Relaxed surfaces of Ba6Bi4O (P4/mnc)

Miller indices refer to the conventional cell with roughly a = 9.3 Å, c = 10.2 Å. A slab's termination, or an adsorbate's site, needn't be the most stable one. Unless it was free, the lattice is the bulk crystal's, which may come from another functional.

A (310) slab with CO added as an adsorbate (72 Ba, 48 Bi, 1 C and 13 O atoms), relaxed in RPBE with the first 80 atoms held:
134
Lattice="20.5264 0 0 0 30.014 0 0 0 23.4342" pbc="T T F"
Ba 5.132 6.014 6.808
Ba 15.395 6.014 6.808
Bi 2.494 20.91 6.909
Bi 7.769 20.91 6.909
Bi 12.758 20.91 6.909
Bi 18.032 20.91 6.909
Ba 0 6.103 7.335
Ba 10.263 6.103 7.335
Ba 5.132 10.964 7.302
Ba 15.395 10.964 7.302
O 0 14.161 7.275
O 10.263 14.161 7.275
Ba 2.889 0.024 7.435
Ba 7.375 0.024 7.435
Ba 13.152 0.024 7.435
Ba 17.638 0.024 7.435
Ba 0 11.455 7.365
Ba 10.263 11.455 7.365
Ba 0 23.497 7.405
Ba 10.263 23.497 7.405
Ba 2.274 14.839 7.472
Ba 7.989 14.839 7.472
Ba 12.537 14.839 7.472
Ba 18.252 14.839 7.472
Bi 2.609 3.649 7.672
Bi 7.654 3.649 7.672
Bi 12.872 3.649 7.672
Bi 17.918 3.649 7.672
Ba 0 18.748 7.733
Ba 10.263 18.748 7.733
Bi 2.589 8.665 7.846
Bi 7.674 8.665 7.846
Bi 12.853 8.665 7.846
Bi 17.937 8.665 7.846
Bi 2.469 26.13 7.782
Bi 7.794 26.13 7.782
Bi 12.732 26.13 7.782
Bi 18.057 26.13 7.782
Ba 5.132 23.42 7.856
Ba 15.395 23.42 7.856
O 5.132 29.894 8.11
O 15.395 29.894 8.11
Ba 5.132 19.071 8.295
Ba 15.395 19.071 8.295
Ba 5.132 27.582 9.654
Ba 15.395 27.582 9.654
Bi 2.564 12.14 9.78
Bi 7.699 12.14 9.78
Bi 12.828 12.14 9.78
Bi 17.962 12.14 9.78
Ba 5.132 2.194 9.9
Ba 15.395 2.194 9.9
Ba 0 2.747 10.183
Ba 10.263 2.747 10.183
Ba 0 27.307 10.211
Ba 10.263 27.307 10.211
Bi 2.568 17.329 10.34
Bi 7.695 17.329 10.34
Bi 12.832 17.329 10.34
Bi 17.958 17.329 10.34
O 0 6.017 10.467
Ba 2.415 6.017 10.467
Ba 7.849 6.017 10.467
O 10.263 6.017 10.467
Ba 12.678 6.017 10.467
Ba 18.112 6.017 10.467
Ba 2.717 21.024 10.467
O 5.132 21.024 10.467
Ba 7.546 21.024 10.467
Ba 12.981 21.024 10.467
O 15.395 21.024 10.467
Ba 17.809 21.024 10.467
Bi 2.568 24.718 10.595
Bi 7.695 24.718 10.595
Bi 12.832 24.718 10.595
Bi 17.958 24.718 10.595
Ba 0 14.741 10.723
Ba 10.263 14.741 10.723
Ba 0 9.286 10.751
Ba 10.263 9.286 10.751
Ba 5.132 9.832 11.14
Ba 15.394 9.831 11.139
Ba 5.162 14.322 11.185
Ba 15.364 14.322 11.183
Bi 2.556 29.806 11.202
Bi 17.975 29.808 11.199
Bi 7.72 0.006 11.35
Bi 12.81 0.006 11.352
Ba 5.113 22.961 12.644
Ba 15.414 22.961 12.643
O 5.18 12.112 12.822
O 15.348 12.112 12.821
Bi 7.696 2.858 12.878
Bi 12.829 2.861 12.879
Bi 2.522 15.878 13.118
Bi 7.803 15.912 13.114
Bi 12.723 15.91 13.114
Bi 18.005 15.878 13.118
Ba 5.104 18.615 13.058
Ba 15.422 18.615 13.058
Bi 2.599 3.575 13.242
Bi 17.918 3.581 13.245
Ba 0 23.255 13.194
Ba 10.263 23.273 13.202
Bi 7.656 8.235 13.315
Bi 12.871 8.233 13.315
Bi 2.517 8.528 13.267
Bi 18.006 8.528 13.268
C 10.261 13.849 13.364
Ba 10.263 5.869 13.488
Ba 7.462 11.974 13.496
Ba 13.065 11.98 13.496
Ba 2.926 12.075 13.538
Ba 17.602 12.074 13.535
Ba 0.001 18.493 13.487
Ba 10.263 18.548 13.496
Ba 2.243 27.158 13.505
Ba 18.285 27.159 13.504
Ba 0.004 0.592 13.572
Ba 7.976 27.087 13.567
Ba 12.549 27.088 13.567
Ba 15.716 1.049 13.717
Ba 4.812 1.05 13.722
Ba 0 5.991 13.677
Ba 10.263 0.395 13.795
O 10.262 27.737 13.782
O 0.001 27.919 13.751
Bi 2.489 21.092 14.025
Bi 7.76 21.139 14.032
Bi 12.767 21.14 14.032
Bi 18.037 21.092 14.025
Ba 4.85 6.257 14.304
Ba 15.676 6.253 14.305
O 10.261 13.315 14.436

A (310) slab (72 Ba, 48 Bi and 12 O atoms), relaxed in RPBE with the first 80 atoms held:
132
Lattice="20.5264 0 0 0 30.014 0 0 0 23.4342" pbc="T T F"
Ba 5.132 6.014 6.808
Ba 15.395 6.014 6.808
Bi 2.494 20.91 6.909
Bi 7.769 20.91 6.909
Bi 12.758 20.91 6.909
Bi 18.032 20.91 6.909
Ba 0 6.103 7.335
Ba 10.263 6.103 7.335
Ba 5.132 10.964 7.302
Ba 15.395 10.964 7.302
O 0 14.161 7.275
O 10.263 14.161 7.275
Ba 2.889 0.024 7.435
Ba 7.375 0.024 7.435
Ba 13.152 0.024 7.435
Ba 17.638 0.024 7.435
Ba 0 11.455 7.365
Ba 10.263 11.455 7.365
Ba 0 23.497 7.405
Ba 10.263 23.497 7.405
Ba 2.274 14.839 7.472
Ba 7.989 14.839 7.472
Ba 12.537 14.839 7.472
Ba 18.252 14.839 7.472
Bi 2.609 3.649 7.672
Bi 7.654 3.649 7.672
Bi 12.872 3.649 7.672
Bi 17.918 3.649 7.672
Ba 0 18.748 7.733
Ba 10.263 18.748 7.733
Bi 2.589 8.665 7.846
Bi 7.674 8.665 7.846
Bi 12.853 8.665 7.846
Bi 17.937 8.665 7.846
Bi 2.469 26.13 7.782
Bi 7.794 26.13 7.782
Bi 12.732 26.13 7.782
Bi 18.057 26.13 7.782
Ba 5.132 23.42 7.856
Ba 15.395 23.42 7.856
O 5.132 29.894 8.11
O 15.395 29.894 8.11
Ba 5.132 19.071 8.295
Ba 15.395 19.071 8.295
Ba 5.132 27.582 9.654
Ba 15.395 27.582 9.654
Bi 2.564 12.14 9.78
Bi 7.699 12.14 9.78
Bi 12.828 12.14 9.78
Bi 17.962 12.14 9.78
Ba 5.132 2.194 9.9
Ba 15.395 2.194 9.9
Ba 0 2.747 10.183
Ba 10.263 2.747 10.183
Ba 0 27.307 10.211
Ba 10.263 27.307 10.211
Bi 2.568 17.329 10.34
Bi 7.695 17.329 10.34
Bi 12.832 17.329 10.34
Bi 17.958 17.329 10.34
O 0 6.017 10.467
Ba 2.415 6.017 10.467
Ba 7.849 6.017 10.467
O 10.263 6.017 10.467
Ba 12.678 6.017 10.467
Ba 18.112 6.017 10.467
Ba 2.717 21.024 10.467
O 5.132 21.024 10.467
Ba 7.546 21.024 10.467
Ba 12.981 21.024 10.467
O 15.395 21.024 10.467
Ba 17.809 21.024 10.467
Bi 2.568 24.718 10.595
Bi 7.695 24.718 10.595
Bi 12.832 24.718 10.595
Bi 17.958 24.718 10.595
Ba 0 14.741 10.723
Ba 10.263 14.741 10.723
Ba 0 9.286 10.751
Ba 10.263 9.286 10.751
Ba 5.187 9.814 11.124
Ba 15.45 9.814 11.124
Ba 5.12 14.336 11.17
Ba 15.384 14.336 11.171
Bi 7.69 29.756 11.192
Bi 17.948 29.752 11.196
Bi 12.786 0.039 11.341
Bi 2.529 0.029 11.35
Ba 15.395 22.947 12.645
Ba 5.133 22.954 12.644
O 5.128 12.09 12.814
O 15.393 12.089 12.813
Bi 2.552 2.859 12.866
Bi 12.821 2.866 12.859
Bi 2.502 15.869 13.126
Bi 7.751 15.886 13.121
Bi 12.763 15.867 13.126
Bi 18.018 15.888 13.121
Ba 5.13 18.587 13.061
Ba 15.394 18.581 13.062
Ba -0.002 23.266 13.189
Ba 10.266 23.261 13.198
Bi 7.648 3.595 13.303
Bi 17.918 3.59 13.306
Bi 2.723 8.254 13.29
Bi 12.986 8.254 13.29
Bi 7.861 8.548 13.305
Bi 18.123 8.545 13.306
Ba 2.887 11.95 13.49
Ba 13.151 11.951 13.491
Ba 7.385 12.091 13.524
Ba 17.65 12.09 13.523
Ba 0.004 18.508 13.504
Ba 10.263 18.506 13.503
Ba 7.981 27.09 13.491
Ba 18.229 27.076 13.485
Ba 0.002 5.962 13.604
Ba 10.264 5.963 13.602
Ba 2.22 27.197 13.607
Ba 12.497 27.222 13.598
Ba 10.064 0.539 13.664
Ba 20.329 0.532 13.664
Ba 5.421 1.052 13.706
Ba 15.686 1.056 13.708
O 20.491 27.837 13.776
O 10.24 27.86 13.783
Bi 2.491 21.114 14.029
Bi 7.772 21.106 14.03
Bi 12.757 21.1 14.025
Bi 18.037 21.104 14.027
Ba 5.484 6.312 14.356
Ba 15.745 6.305 14.351

A (310) slab with O added as an adsorbate (72 Ba, 48 Bi and 13 O atoms), relaxed in RPBE with the first 80 atoms held:
133
Lattice="20.5264 0 0 0 30.014 0 0 0 23.4342" pbc="T T F"
Ba 5.132 6.014 6.808
Ba 15.395 6.014 6.808
Bi 2.494 20.91 6.909
Bi 7.769 20.91 6.909
Bi 12.758 20.91 6.909
Bi 18.032 20.91 6.909
Ba 0 6.103 7.335
Ba 10.263 6.103 7.335
Ba 5.132 10.964 7.302
Ba 15.395 10.964 7.302
O 0 14.161 7.275
O 10.263 14.161 7.275
Ba 2.889 0.024 7.435
Ba 7.375 0.024 7.435
Ba 13.152 0.024 7.435
Ba 17.638 0.024 7.435
Ba 0 11.455 7.365
Ba 10.263 11.455 7.365
Ba 0 23.497 7.405
Ba 10.263 23.497 7.405
Ba 2.274 14.839 7.472
Ba 7.989 14.839 7.472
Ba 12.537 14.839 7.472
Ba 18.252 14.839 7.472
Bi 2.609 3.649 7.672
Bi 7.654 3.649 7.672
Bi 12.872 3.649 7.672
Bi 17.918 3.649 7.672
Ba 0 18.748 7.733
Ba 10.263 18.748 7.733
Bi 2.589 8.665 7.846
Bi 7.674 8.665 7.846
Bi 12.853 8.665 7.846
Bi 17.937 8.665 7.846
Bi 2.469 26.13 7.782
Bi 7.794 26.13 7.782
Bi 12.732 26.13 7.782
Bi 18.057 26.13 7.782
Ba 5.132 23.42 7.856
Ba 15.395 23.42 7.856
O 5.132 29.894 8.11
O 15.395 29.894 8.11
Ba 5.132 19.071 8.295
Ba 15.395 19.071 8.295
Ba 5.132 27.582 9.654
Ba 15.395 27.582 9.654
Bi 2.564 12.14 9.78
Bi 7.699 12.14 9.78
Bi 12.828 12.14 9.78
Bi 17.962 12.14 9.78
Ba 5.132 2.194 9.9
Ba 15.395 2.194 9.9
Ba 0 2.747 10.183
Ba 10.263 2.747 10.183
Ba 0 27.307 10.211
Ba 10.263 27.307 10.211
Bi 2.568 17.329 10.34
Bi 7.695 17.329 10.34
Bi 12.832 17.329 10.34
Bi 17.958 17.329 10.34
O 0 6.017 10.467
Ba 2.415 6.017 10.467
Ba 7.849 6.017 10.467
O 10.263 6.017 10.467
Ba 12.678 6.017 10.467
Ba 18.112 6.017 10.467
Ba 2.717 21.024 10.467
O 5.132 21.024 10.467
Ba 7.546 21.024 10.467
Ba 12.981 21.024 10.467
O 15.395 21.024 10.467
Ba 17.809 21.024 10.467
Bi 2.568 24.718 10.595
Bi 7.695 24.718 10.595
Bi 12.832 24.718 10.595
Bi 17.958 24.718 10.595
Ba 0 14.741 10.723
Ba 10.263 14.741 10.723
Ba 0 9.286 10.751
Ba 10.263 9.286 10.751
Bi 18.182 29.87 10.93
Ba 5.184 9.807 11.118
Ba 15.451 9.828 11.133
Ba 5.116 14.335 11.185
Ba 15.387 14.345 11.175
Bi 7.688 29.763 11.19
Bi 12.832 29.975 11.365
Bi 2.486 0.073 11.606
Ba 5.133 22.957 12.612
Ba 15.412 22.964 12.597
O 5.127 12.095 12.82
O 15.39 12.11 12.817
Bi 12.876 2.748 12.892
Bi 2.582 3.014 12.91
Bi 2.485 15.899 13.135
Bi 7.744 15.896 13.125
Bi 12.773 15.883 13.13
Bi 18.033 15.911 13.126
Ba 5.113 18.612 13.06
Ba 15.408 18.613 13.069
Bi 17.799 3.748 13.234
Ba 10.249 23.258 13.203
Ba 20.452 23.767 13.153
Bi 7.683 3.556 13.265
Bi 2.722 8.27 13.285
Bi 12.953 8.284 13.282
Bi 7.83 8.507 13.298
Bi 18.128 8.589 13.314
Ba 2.885 11.945 13.497
Ba 13.148 11.969 13.495
Ba 7.384 12.069 13.524
Ba 17.646 12.111 13.539
Ba 10.266 18.51 13.506
Ba -0.002 18.584 13.491
Ba 7.95 27.08 13.462
Ba 10.27 5.937 13.588
Ba -0.001 5.984 13.592
O 0.093 26.377 13.567
Ba 2.302 26.994 13.597
Ba 12.457 27.16 13.564
Ba 10.075 0.534 13.653
Ba 5.382 1.081 13.721
Ba 18.308 27.345 13.693
O 10.222 27.783 13.735
Ba 16.078 0.778 13.813
Ba 19.935 0.982 13.945
Bi 7.758 21.098 14.035
Bi 12.766 21.129 14.034
Bi 18.07 21.187 14.012
Bi 2.398 21.273 13.992
Ba 5.434 6.218 14.288
Ba 15.721 6.38 14.376
O 18.061 29.588 14.627

A (310) slab with CO added as an adsorbate (72 Ba, 48 Bi, 1 C and 13 O atoms), relaxed in RPBE with the first 80 atoms held:
134
Lattice="20.5264 0 0 0 30.014 0 0 0 23.4342" pbc="T T F"
Ba 5.132 6.014 6.808
Ba 15.395 6.014 6.808
Bi 2.494 20.91 6.909
Bi 7.769 20.91 6.909
Bi 12.758 20.91 6.909
Bi 18.032 20.91 6.909
Ba 0 6.103 7.335
Ba 10.263 6.103 7.335
Ba 5.132 10.964 7.302
Ba 15.395 10.964 7.302
O 0 14.161 7.275
O 10.263 14.161 7.275
Ba 2.889 0.024 7.435
Ba 7.375 0.024 7.435
Ba 13.152 0.024 7.435
Ba 17.638 0.024 7.435
Ba 0 11.455 7.365
Ba 10.263 11.455 7.365
Ba 0 23.497 7.405
Ba 10.263 23.497 7.405
Ba 2.274 14.839 7.472
Ba 7.989 14.839 7.472
Ba 12.537 14.839 7.472
Ba 18.252 14.839 7.472
Bi 2.609 3.649 7.672
Bi 7.654 3.649 7.672
Bi 12.872 3.649 7.672
Bi 17.918 3.649 7.672
Ba 0 18.748 7.733
Ba 10.263 18.748 7.733
Bi 2.589 8.665 7.846
Bi 7.674 8.665 7.846
Bi 12.853 8.665 7.846
Bi 17.937 8.665 7.846
Bi 2.469 26.13 7.782
Bi 7.794 26.13 7.782
Bi 12.732 26.13 7.782
Bi 18.057 26.13 7.782
Ba 5.132 23.42 7.856
Ba 15.395 23.42 7.856
O 5.132 29.894 8.11
O 15.395 29.894 8.11
Ba 5.132 19.071 8.295
Ba 15.395 19.071 8.295
Ba 5.132 27.582 9.654
Ba 15.395 27.582 9.654
Bi 2.564 12.14 9.78
Bi 7.699 12.14 9.78
Bi 12.828 12.14 9.78
Bi 17.962 12.14 9.78
Ba 5.132 2.194 9.9
Ba 15.395 2.194 9.9
Ba 0 2.747 10.183
Ba 10.263 2.747 10.183
Ba 0 27.307 10.211
Ba 10.263 27.307 10.211
Bi 2.568 17.329 10.34
Bi 7.695 17.329 10.34
Bi 12.832 17.329 10.34
Bi 17.958 17.329 10.34
O 0 6.017 10.467
Ba 2.415 6.017 10.467
Ba 7.849 6.017 10.467
O 10.263 6.017 10.467
Ba 12.678 6.017 10.467
Ba 18.112 6.017 10.467
Ba 2.717 21.024 10.467
O 5.132 21.024 10.467
Ba 7.546 21.024 10.467
Ba 12.981 21.024 10.467
O 15.395 21.024 10.467
Ba 17.809 21.024 10.467
Bi 2.568 24.718 10.595
Bi 7.695 24.718 10.595
Bi 12.832 24.718 10.595
Bi 17.958 24.718 10.595
Ba 0 14.741 10.723
Ba 10.263 14.741 10.723
Ba 0 9.286 10.751
Ba 10.263 9.286 10.751
Ba 5.083 9.836 11.122
Ba 15.342 9.834 11.123
Ba 5.144 14.356 11.173
Ba 15.409 14.354 11.174
Bi 12.797 29.682 11.348
Bi 2.517 29.72 11.372
Bi 7.852 0.056 11.581
Bi 18.109 0.055 11.591
Ba 5.131 22.955 12.592
Ba 15.385 22.95 12.576
O 5.141 12.129 12.815
O 15.403 12.127 12.815
Bi 7.73 2.98 12.904
Bi 17.989 2.991 12.908
Bi 2.502 15.927 13.131
Bi 7.768 15.904 13.134
Bi 12.769 15.922 13.129
Bi 18.031 15.909 13.137
Ba 5.132 18.629 13.076
Ba 15.395 18.63 13.078
Ba 0 23.585 13.124
Ba 10.25 23.583 13.119
Bi 13.019 3.73 13.222
Bi 7.575 8.299 13.275
Bi 17.829 8.303 13.273
Bi 2.414 8.601 13.3
Bi 12.676 8.592 13.307
Bi 2.732 3.736 13.396
Ba 7.384 11.983 13.488
Ba 17.646 11.982 13.489
Ba 2.883 12.127 13.525
Ba 13.146 12.121 13.529
Ba 10.262 18.569 13.507
Ba 20.523 18.578 13.506
Ba 2.288 26.866 13.521
Ba 0.016 6.049 13.627
Ba 10.289 6.015 13.592
O 10.182 26.167 13.59
O 20.514 26.253 13.556
Ba 8.017 26.936 13.617
Ba 12.51 26.889 13.618
Ba 18.293 26.932 13.579
Ba 4.914 1.07 13.737
Ba 15.148 1.015 13.775
Ba 0.403 1.19 13.817
Ba 10.736 1.134 13.868
Bi 2.465 21.201 14.016
Bi 7.787 21.182 14.016
Bi 12.736 21.186 14.02
Bi 18.056 21.215 14.018
Ba 4.824 6.443 14.417
Ba 15.086 6.398 14.374
C 12.938 29.256 15.122
O 12.961 0.294 15.718

A (310) slab with CO added as an adsorbate (72 Ba, 48 Bi, 1 C and 13 O atoms), relaxed in RPBE with the first 80 atoms held:
134
Lattice="20.5264 0 0 0 30.014 0 0 0 23.4342" pbc="T T F"
Ba 5.132 6.014 6.808
Ba 15.395 6.014 6.808
Bi 2.494 20.91 6.909
Bi 7.769 20.91 6.909
Bi 12.758 20.91 6.909
Bi 18.032 20.91 6.909
Ba 0 6.103 7.335
Ba 10.263 6.103 7.335
Ba 5.132 10.964 7.302
Ba 15.395 10.964 7.302
O 0 14.161 7.275
O 10.263 14.161 7.275
Ba 2.889 0.024 7.435
Ba 7.375 0.024 7.435
Ba 13.152 0.024 7.435
Ba 17.638 0.024 7.435
Ba 0 11.455 7.365
Ba 10.263 11.455 7.365
Ba 0 23.497 7.405
Ba 10.263 23.497 7.405
Ba 2.274 14.839 7.472
Ba 7.989 14.839 7.472
Ba 12.537 14.839 7.472
Ba 18.252 14.839 7.472
Bi 2.609 3.649 7.672
Bi 7.654 3.649 7.672
Bi 12.872 3.649 7.672
Bi 17.918 3.649 7.672
Ba 0 18.748 7.733
Ba 10.263 18.748 7.733
Bi 2.589 8.665 7.846
Bi 7.674 8.665 7.846
Bi 12.853 8.665 7.846
Bi 17.937 8.665 7.846
Bi 2.469 26.13 7.782
Bi 7.794 26.13 7.782
Bi 12.732 26.13 7.782
Bi 18.057 26.13 7.782
Ba 5.132 23.42 7.856
Ba 15.395 23.42 7.856
O 5.132 29.894 8.11
O 15.395 29.894 8.11
Ba 5.132 19.071 8.295
Ba 15.395 19.071 8.295
Ba 5.132 27.582 9.654
Ba 15.395 27.582 9.654
Bi 2.564 12.14 9.78
Bi 7.699 12.14 9.78
Bi 12.828 12.14 9.78
Bi 17.962 12.14 9.78
Ba 5.132 2.194 9.9
Ba 15.395 2.194 9.9
Ba 0 2.747 10.183
Ba 10.263 2.747 10.183
Ba 0 27.307 10.211
Ba 10.263 27.307 10.211
Bi 2.568 17.329 10.34
Bi 7.695 17.329 10.34
Bi 12.832 17.329 10.34
Bi 17.958 17.329 10.34
O 0 6.017 10.467
Ba 2.415 6.017 10.467
Ba 7.849 6.017 10.467
O 10.263 6.017 10.467
Ba 12.678 6.017 10.467
Ba 18.112 6.017 10.467
Ba 2.717 21.024 10.467
O 5.132 21.024 10.467
Ba 7.546 21.024 10.467
Ba 12.981 21.024 10.467
O 15.395 21.024 10.467
Ba 17.809 21.024 10.467
Bi 2.568 24.718 10.595
Bi 7.695 24.718 10.595
Bi 12.832 24.718 10.595
Bi 17.958 24.718 10.595
Ba 0 14.741 10.723
Ba 10.263 14.741 10.723
Ba 0 9.286 10.751
Ba 10.263 9.286 10.751
Ba 5.186 9.839 11.122
Ba 15.447 9.838 11.119
Ba 5.118 14.359 11.173
Ba 15.382 14.359 11.173
Bi 7.751 29.741 11.306
Bi 18.019 29.719 11.378
Bi 2.433 0.041 11.585
Bi 12.704 0.053 11.552
Ba 5.14 22.961 12.589
Ba 15.392 22.963 12.593
O 5.124 12.133 12.815
O 15.386 12.134 12.814
Bi 2.569 2.98 12.892
Bi 12.829 2.983 12.872
Bi 2.495 15.911 13.138
Bi 7.758 15.929 13.13
Bi 12.758 15.91 13.137
Bi 18.021 15.931 13.131
Ba 5.131 18.636 13.075
Ba 15.391 18.637 13.073
Ba 10.256 23.608 13.108
Ba 20.523 23.576 13.125
Bi 2.704 8.304 13.275
Bi 12.966 8.301 13.275
Bi 7.859 8.608 13.303
Bi 18.115 8.603 13.3
Bi 7.545 3.741 13.379
Bi 17.822 3.733 13.411
Ba 2.881 11.987 13.487
Ba 13.144 11.985 13.487
Ba 7.382 12.132 13.528
Ba 17.644 12.13 13.525
Ba 0.001 18.58 13.509
Ba 10.264 18.576 13.504
O 10.28 26.272 13.498
Ba 8.002 26.946 13.538
Ba 18.233 26.859 13.524
Ba 10.25 6.047 13.626
Ba 20.514 6.06 13.635
O 0.004 26.242 13.561
Ba 2.223 26.922 13.589
Ba 12.489 26.976 13.601
Ba 5.406 1.067 13.726
Ba 15.632 1.072 13.738
Ba 9.866 1.123 13.843
Ba 20.149 1.18 13.814
Bi 2.472 21.212 14.017
Bi 7.803 21.2 14.014
Bi 12.718 21.214 14.01
Bi 18.053 21.2 14.017
Ba 5.455 6.439 14.412
Ba 15.712 6.438 14.416
C 9.285 29.17 16.115
O 9.214 28.608 17.134

A (310) slab (72 Ba, 48 Bi and 12 O atoms), relaxed in RPBE with the first 80 atoms held:
132
Lattice="20.5264 0 0 0 30.014 0 0 0 23.4342" pbc="T T F"
Ba 5.132 6.014 6.808
Ba 15.395 6.014 6.808
Bi 2.494 20.91 6.909
Bi 7.769 20.91 6.909
Bi 12.758 20.91 6.909
Bi 18.032 20.91 6.909
Ba 0 6.103 7.335
Ba 10.263 6.103 7.335
Ba 5.132 10.964 7.302
Ba 15.395 10.964 7.302
O 0 14.161 7.275
O 10.263 14.161 7.275
Ba 2.889 0.024 7.435
Ba 7.375 0.024 7.435
Ba 13.152 0.024 7.435
Ba 17.638 0.024 7.435
Ba 0 11.455 7.365
Ba 10.263 11.455 7.365
Ba 0 23.497 7.405
Ba 10.263 23.497 7.405
Ba 2.274 14.839 7.472
Ba 7.989 14.839 7.472
Ba 12.537 14.839 7.472
Ba 18.252 14.839 7.472
Bi 2.609 3.649 7.672
Bi 7.654 3.649 7.672
Bi 12.872 3.649 7.672
Bi 17.918 3.649 7.672
Ba 0 18.748 7.733
Ba 10.263 18.748 7.733
Bi 2.589 8.665 7.846
Bi 7.674 8.665 7.846
Bi 12.853 8.665 7.846
Bi 17.937 8.665 7.846
Bi 2.469 26.13 7.782
Bi 7.794 26.13 7.782
Bi 12.732 26.13 7.782
Bi 18.057 26.13 7.782
Ba 5.132 23.42 7.856
Ba 15.395 23.42 7.856
O 5.132 29.894 8.11
O 15.395 29.894 8.11
Ba 5.132 19.071 8.295
Ba 15.395 19.071 8.295
Ba 5.132 27.582 9.654
Ba 15.395 27.582 9.654
Bi 2.564 12.14 9.78
Bi 7.699 12.14 9.78
Bi 12.828 12.14 9.78
Bi 17.962 12.14 9.78
Ba 5.132 2.194 9.9
Ba 15.395 2.194 9.9
Ba 0 2.747 10.183
Ba 10.263 2.747 10.183
Ba 0 27.307 10.211
Ba 10.263 27.307 10.211
Bi 2.568 17.329 10.34
Bi 7.695 17.329 10.34
Bi 12.832 17.329 10.34
Bi 17.958 17.329 10.34
O 0 6.017 10.467
Ba 2.415 6.017 10.467
Ba 7.849 6.017 10.467
O 10.263 6.017 10.467
Ba 12.678 6.017 10.467
Ba 18.112 6.017 10.467
Ba 2.717 21.024 10.467
O 5.132 21.024 10.467
Ba 7.546 21.024 10.467
Ba 12.981 21.024 10.467
O 15.395 21.024 10.467
Ba 17.809 21.024 10.467
Bi 2.568 24.718 10.595
Bi 7.695 24.718 10.595
Bi 12.832 24.718 10.595
Bi 17.958 24.718 10.595
Ba 0 14.741 10.723
Ba 10.263 14.741 10.723
Ba 0 9.286 10.751
Ba 10.263 9.286 10.751
Ba 5.079 9.839 11.121
Ba 15.343 9.84 11.121
Ba 5.146 14.358 11.172
Ba 15.405 14.359 11.173
Bi 2.51 29.721 11.376
Bi 12.772 29.724 11.364
Bi 7.832 0.057 11.581
Bi 18.1 0.054 11.573
Ba 5.129 22.96 12.594
Ba 15.393 22.959 12.595
O 5.141 12.131 12.813
O 15.401 12.131 12.813
Bi 7.711 3 12.892
Bi 17.967 2.993 12.889
Bi 2.505 15.928 13.131
Bi 7.768 15.911 13.138
Bi 12.768 15.932 13.132
Bi 18.031 15.909 13.137
Ba 5.134 18.634 13.075
Ba 15.397 18.634 13.074
Ba 10.262 23.583 13.125
Ba 20.523 23.583 13.125
Bi 7.56 8.298 13.276
Bi 17.826 8.305 13.277
Bi 2.41 8.606 13.302
Bi 12.673 8.6 13.301
Bi 2.715 3.737 13.411
Bi 12.982 3.729 13.403
Ba 7.383 11.984 13.487
Ba 17.643 11.99 13.488
Ba 2.886 12.133 13.528
Ba 13.144 12.129 13.525
Ba -0.001 18.576 13.506
Ba 10.262 18.577 13.506
Ba 2.286 26.863 13.528
Ba 12.552 26.868 13.525
Ba 0.016 6.06 13.638
Ba 10.277 6.053 13.635
O 20.516 26.246 13.562
O 10.255 26.256 13.554
Ba 8.031 26.938 13.589
Ba 18.295 26.936 13.591
Ba 4.898 1.067 13.74
Ba 15.161 1.056 13.735
Ba 0.385 1.188 13.813
Ba 10.649 1.177 13.807
Bi 2.467 21.2 14.017
Bi 7.797 21.207 14.016
Bi 12.729 21.202 14.017
Bi 18.059 21.204 14.016
Ba 4.81 6.446 14.427
Ba 15.079 6.441 14.413
